Relaxed crystal structures

LaScTeO6 (P312), relaxed in r2SCAN:
{"group": "P312", "cell": {"a": 5.343, "c": 5.132}, "sites": [["La", "1a", 0, 0, 0], ["Sc", "1d", "1/3", "2/3", 0.5], ["Te", "1f", "2/3", "1/3", 0.5], ["O", "6l", 0.9755, 0.6197, 0.7122]]}
